Relaxed structures: P6/mmm BaAg5(10-10) on Fm-3m MgO(100)

2 cells of BaAg5(10-10) on 6 of MgO(100), with [1-210] along [011]; the film is strained by +1.6% and −2.2% in the plane and +0.9% along its normal. The learned potential PET-MAD placed the film on the substrate, for up to three pairs of terminations. DFT then relaxed up to 6 Å on each side of the interface, with the rest of the substrate held and the rest of the film rigid, and the same atoms of each slab alone.

The interface (30 Ag, 6 Ba, 54 Mg and 54 O atoms), relaxed in r2SCAN+rVV10:
144
Lattice="5.9181 0 0 0 8.8772 0 0 0 46.08" pbc="T T F"
Mg 2.956 0 6.747
Mg 5.915 0 6.747
O 1.477 1.479 6.731
O 4.436 1.479 6.731
Mg 2.956 2.959 6.747
Mg 5.915 2.959 6.747
O 1.477 4.438 6.731
O 4.436 4.438 6.731
Mg 2.956 5.918 6.747
Mg 5.915 5.918 6.747
O 1.477 7.397 6.731
O 4.436 7.397 6.731
Mg 1.477 1.479 8.835
Mg 4.436 1.479 8.835
Mg 1.477 4.439 8.835
Mg 4.436 4.439 8.835
Mg 1.477 7.397 8.835
Mg 4.436 7.397 8.835
O 2.956 -0.001 8.854
O 5.915 -0.001 8.854
O 2.956 2.958 8.854
O 5.915 2.958 8.854
O 2.956 5.918 8.854
O 5.915 5.918 8.854
Mg 2.957 0 10.93
Mg 5.916 0 10.93
O 1.478 1.479 10.947
O 4.437 1.479 10.947
Mg 2.957 2.959 10.93
Mg 5.916 2.959 10.93
O 1.478 4.438 10.947
O 4.437 4.438 10.947
Mg 2.957 5.918 10.93
Mg 5.916 5.918 10.93
O 1.478 7.397 10.947
O 4.437 7.397 10.947
O 0 0 13.03
O 2.959 0 13.03
Mg 1.48 1.48 13.03
Mg 4.439 1.48 13.03
O 0 2.959 13.03
O 2.959 2.959 13.03
Mg 1.48 4.439 13.03
Mg 4.439 4.439 13.03
O 0 5.918 13.03
O 2.959 5.918 13.03
Mg 1.48 7.398 13.03
Mg 4.439 7.398 13.03
Mg 0 0 15.122
Mg 2.959 0 15.122
O 1.48 1.48 15.122
O 4.439 1.48 15.122
Mg 0 2.959 15.122
Mg 2.959 2.959 15.122
O 1.48 4.439 15.122
O 4.439 4.439 15.122
Mg 0 5.918 15.122
Mg 2.959 5.918 15.122
O 1.48 7.398 15.122
O 4.439 7.398 15.122
O 0 0 17.215
O 2.959 0 17.215
Mg 1.48 1.48 17.215
Mg 4.439 1.48 17.215
O 0 2.959 17.215
O 2.959 2.959 17.215
Mg 1.48 4.439 17.215
Mg 4.439 4.439 17.215
O 0 5.918 17.215
O 2.959 5.918 17.215
Mg 1.48 7.398 17.215
Mg 4.439 7.398 17.215
O 1.48 1.48 19.312
O 4.439 1.48 19.312
Mg 0 2.961 19.313
Mg 2.959 2.961 19.313
O 1.48 4.441 19.315
O 4.439 4.44 19.314
Mg 0 5.918 19.315
Mg 2.96 5.918 19.315
O 1.48 7.395 19.315
O 4.439 7.397 19.314
Mg 0 8.876 19.313
Mg 2.96 8.876 19.313
Mg 1.481 1.48 21.404
Mg 4.439 1.48 21.411
O 0.001 2.962 21.41
O 2.959 2.963 21.41
Mg 1.48 4.442 21.419
Mg 4.439 4.438 21.415
O 2.967 5.919 21.424
O 5.912 5.919 21.424
Mg 1.48 7.395 21.419
Mg 4.439 7.399 21.416
O 0.001 8.875 21.41
O 2.959 8.875 21.41
Mg 0.021 0.015 23.505
Mg 2.941 0.014 23.508
O 1.48 1.48 23.523
O 4.439 1.48 23.493
Mg 0.021 2.945 23.506
Mg 2.941 2.946 23.509
O 1.481 4.438 23.519
Mg 0.02 5.919 23.536
Mg 2.941 5.919 23.536
O 1.48 7.4 23.519
O 4.439 4.434 23.555
O 4.439 7.405 23.556
Ag 4.472 3.805 25.966
Ag 4.472 8.096 25.97
Ag 3.065 1.512 26.684
Ag 5.9 1.512 26.671
Ag 0.011 5.951 26.864
Ag 3.031 5.952 26.874
Ag 1.52 3.705 27.292
Ag 1.52 8.198 27.3
Ag 1.52 1.517 29.166
Ba 4.482 3.705 29.208
Ag 1.517 5.954 29.238
Ba 4.482 8.212 29.211
Ag 1.522 3.736 30.907
Ag 1.522 8.174 30.907
Ag 0.042 1.517 31.754
Ag 3 1.518 31.756
Ag 0.042 5.956 31.754
Ag 3 5.957 31.756
Ag 4.481 3.736 32.603
Ag 4.481 8.174 32.603
Ag 4.481 1.517 34.299
Ba 1.522 3.737 34.299
Ag 4.481 5.955 34.299
Ba 1.522 8.176 34.299
Ag 4.48 3.735 36.006
Ag 4.48 8.174 36.006
Ag 0.021 1.517 36.837
Ag 3.024 1.517 36.84
Ag 0.021 5.955 36.837
Ag 3.024 5.955 36.84
Ag 1.524 3.736 37.612
Ag 1.524 8.175 37.612
Ag 1.516 1.517 39.291
Ag 1.516 5.956 39.291
Ba 4.486 3.74 39.415
Ba 4.486 8.178 39.415

The strained slab of P6/mmm BaAg5(10-10) alone (30 Ag and 6 Ba atoms), relaxed in r2SCAN+rVV10:
36
Lattice="5.9181 0 0 0 8.8772 0 0 0 26.88" pbc="T T F"
Ag 4.49 3.746 6.726
Ag 4.486 8.184 6.726
Ag 0.001 1.525 7.509
Ag 3.057 1.527 7.509
Ag 0.001 5.966 7.51
Ag 3.057 5.964 7.511
Ag 1.527 3.745 8.089
Ag 1.53 8.184 8.089
Ag 1.529 1.526 9.936
Ba 4.488 3.745 9.932
Ag 1.529 5.964 9.937
Ba 4.489 8.185 9.932
Ag 1.529 3.744 11.637
Ag 1.529 8.183 11.637
Ag 0.049 1.526 12.485
Ag 3.007 1.527 12.487
Ag 0.049 5.964 12.485
Ag 3.007 5.965 12.487
Ag 4.488 3.744 13.334
Ag 4.488 8.183 13.334
Ag 4.488 1.525 15.03
Ba 1.528 3.746 15.03
Ag 4.488 5.964 15.03
Ba 1.528 8.185 15.03
Ag 4.487 3.744 16.736
Ag 4.487 8.182 16.736
Ag 0.028 1.525 17.567
Ag 3.031 1.525 17.571
Ag 0.028 5.964 17.567
Ag 3.031 5.964 17.571
Ag 1.531 3.745 18.343
Ag 1.531 8.183 18.343
Ag 1.522 1.526 20.021
Ag 1.522 5.965 20.021
Ba 4.493 3.748 20.146
Ba 4.493 8.187 20.146

The interface (30 Ag, 6 Ba, 54 Mg and 54 O atoms), relaxed in r2SCAN+rVV10:
144
Lattice="5.9181 0 0 0 8.8772 0 0 0 48" pbc="T T F"
Mg 2.956 0 7.47
Mg 5.915 0 7.47
O 1.477 1.479 7.454
O 4.436 1.479 7.454
Mg 2.956 2.959 7.47
Mg 5.915 2.959 7.47
O 1.477 4.438 7.454
O 4.436 4.438 7.454
Mg 2.956 5.918 7.47
Mg 5.915 5.918 7.47
O 1.477 7.397 7.454
O 4.436 7.397 7.454
O 2.956 -0.001 9.577
O 5.915 -0.001 9.577
Mg 1.477 1.479 9.559
Mg 4.436 1.479 9.559
O 2.956 2.958 9.577
O 5.915 2.958 9.577
Mg 1.477 4.439 9.559
Mg 4.436 4.439 9.559
O 2.956 5.918 9.577
O 5.915 5.918 9.577
Mg 1.477 7.397 9.559
Mg 4.436 7.397 9.559
Mg 2.957 0 11.653
Mg 5.916 0 11.653
O 1.478 1.479 11.671
O 4.437 1.479 11.671
Mg 2.957 2.959 11.653
Mg 5.916 2.959 11.653
O 1.478 4.438 11.671
O 4.437 4.438 11.671
Mg 2.957 5.918 11.653
Mg 5.916 5.918 11.653
O 1.478 7.397 11.671
O 4.437 7.397 11.671
O 0 0 13.753
O 2.959 0 13.753
Mg 1.48 1.48 13.753
Mg 4.439 1.48 13.753
O 0 2.959 13.753
O 2.959 2.959 13.753
Mg 1.48 4.439 13.753
Mg 4.439 4.439 13.753
O 0 5.918 13.753
O 2.959 5.918 13.753
Mg 1.48 7.398 13.753
Mg 4.439 7.398 13.753
Mg 0 0 15.846
Mg 2.959 0 15.846
O 1.48 1.48 15.846
O 4.439 1.48 15.846
Mg 0 2.959 15.846
Mg 2.959 2.959 15.846
O 1.48 4.439 15.846
O 4.439 4.439 15.846
Mg 0 5.918 15.846
Mg 2.959 5.918 15.846
O 1.48 7.398 15.846
O 4.439 7.398 15.846
O 0 0 17.938
O 2.959 0 17.938
Mg 1.48 1.48 17.938
Mg 4.439 1.48 17.938
O 0 2.959 17.938
O 2.959 2.959 17.938
Mg 1.48 4.439 17.938
Mg 4.439 4.439 17.938
O 0 5.918 17.938
O 2.959 5.918 17.938
Mg 1.48 7.398 17.938
Mg 4.439 7.398 17.938
Mg 2.964 0.001 20.043
Mg 5.913 0.001 20.042
O 1.479 1.474 20.046
O 4.438 1.475 20.038
Mg 2.964 2.953 20.036
Mg 5.912 2.953 20.036
O 1.479 4.438 20.034
O 4.438 4.438 20.03
Mg 2.964 5.923 20.035
Mg 5.912 5.923 20.035
O 1.479 7.403 20.044
O 4.438 7.403 20.036
Mg 1.477 1.469 22.147
O 2.976 2.952 22.127
O 5.899 2.952 22.13
Mg 1.477 4.436 22.099
Mg 4.439 4.437 22.131
O 2.976 5.924 22.12
O 5.9 5.923 22.124
Mg 1.477 7.409 22.14
O 2.98 0 22.168
O 5.896 0 22.17
Mg 4.439 1.471 22.162
Mg 4.439 7.406 22.157
O 1.48 4.441 24.131
O 1.48 1.502 24.192
Mg 0.043 2.986 24.219
Mg 2.914 2.986 24.201
Mg 0.043 5.894 24.2
Mg 2.915 5.894 24.183
O 1.48 7.371 24.183
O 4.434 4.443 24.292
Mg 0.05 8.873 24.341
Mg 2.907 8.873 24.319
O 4.434 1.51 24.436
O 4.434 7.361 24.422
Ba 4.386 6.62 27.243
Ba 4.385 2.086 27.251
Ag 1.409 4.345 27.312
Ag 1.415 8.79 27.324
Ag 1.419 2.131 29.016
Ag 1.42 6.564 29.013
Ag 2.92 4.348 29.785
Ag 5.834 4.348 29.79
Ag 2.918 8.786 29.796
Ag 5.835 8.786 29.799
Ag 4.375 2.13 30.686
Ag 4.375 6.564 30.682
Ba 1.415 2.129 32.38
Ag 4.374 4.347 32.38
Ba 1.415 6.568 32.38
Ag 4.374 8.785 32.38
Ag 4.375 2.127 34.075
Ag 4.375 6.566 34.075
Ag 2.894 4.347 34.923
Ag 5.852 4.348 34.925
Ag 2.894 8.786 34.923
Ag 5.852 8.787 34.925
Ag 1.415 2.127 35.772
Ag 1.415 6.566 35.772
Ba 4.374 2.13 37.446
Ba 4.374 6.568 37.446
Ag 1.416 4.347 37.454
Ag 1.416 8.786 37.454
Ag 1.415 2.129 39.272
Ag 1.415 6.567 39.272
Ag 2.938 4.35 39.885
Ag 5.811 4.349 39.887
Ag 2.938 8.788 39.885
Ag 5.811 8.787 39.887
Ag 4.373 2.13 40.67
Ag 4.373 6.568 40.67

The strained slab of P6/mmm BaAg5(10-10) alone (30 Ag and 6 Ba atoms), relaxed in r2SCAN+rVV10:
36
Lattice="5.9181 0 0 0 8.8772 0 0 0 26.88" pbc="T T F"
Ba 4.365 2.117 6.699
Ba 4.365 6.556 6.699
Ag 1.4 4.335 6.828
Ag 1.4 8.774 6.828
Ag 1.405 2.116 8.512
Ag 1.405 6.554 8.512
Ag 2.91 4.335 9.272
Ag 5.817 4.335 9.275
Ag 2.91 8.774 9.272
Ag 5.817 8.774 9.275
Ag 4.362 2.115 10.14
Ag 4.362 6.554 10.14
Ba 1.403 2.117 11.854
Ag 4.362 4.335 11.853
Ba 1.403 6.555 11.854
Ag 4.362 8.773 11.853
Ag 4.363 2.115 13.549
Ag 4.363 6.554 13.549
Ag 2.883 4.335 14.397
Ag 5.841 4.336 14.399
Ag 2.883 8.774 14.397
Ag 5.841 8.775 14.399
Ag 1.404 2.115 15.246
Ag 1.404 6.554 15.246
Ba 4.363 2.117 16.919
Ag 1.404 4.335 16.928
Ba 4.363 6.556 16.919
Ag 1.404 8.774 16.928
Ag 1.403 2.117 18.746
Ag 1.403 6.555 18.746
Ag 2.927 4.338 19.358
Ag 5.8 4.337 19.36
Ag 2.927 8.776 19.358
Ag 5.8 8.775 19.36
Ag 4.362 2.117 20.143
Ag 4.362 6.556 20.143
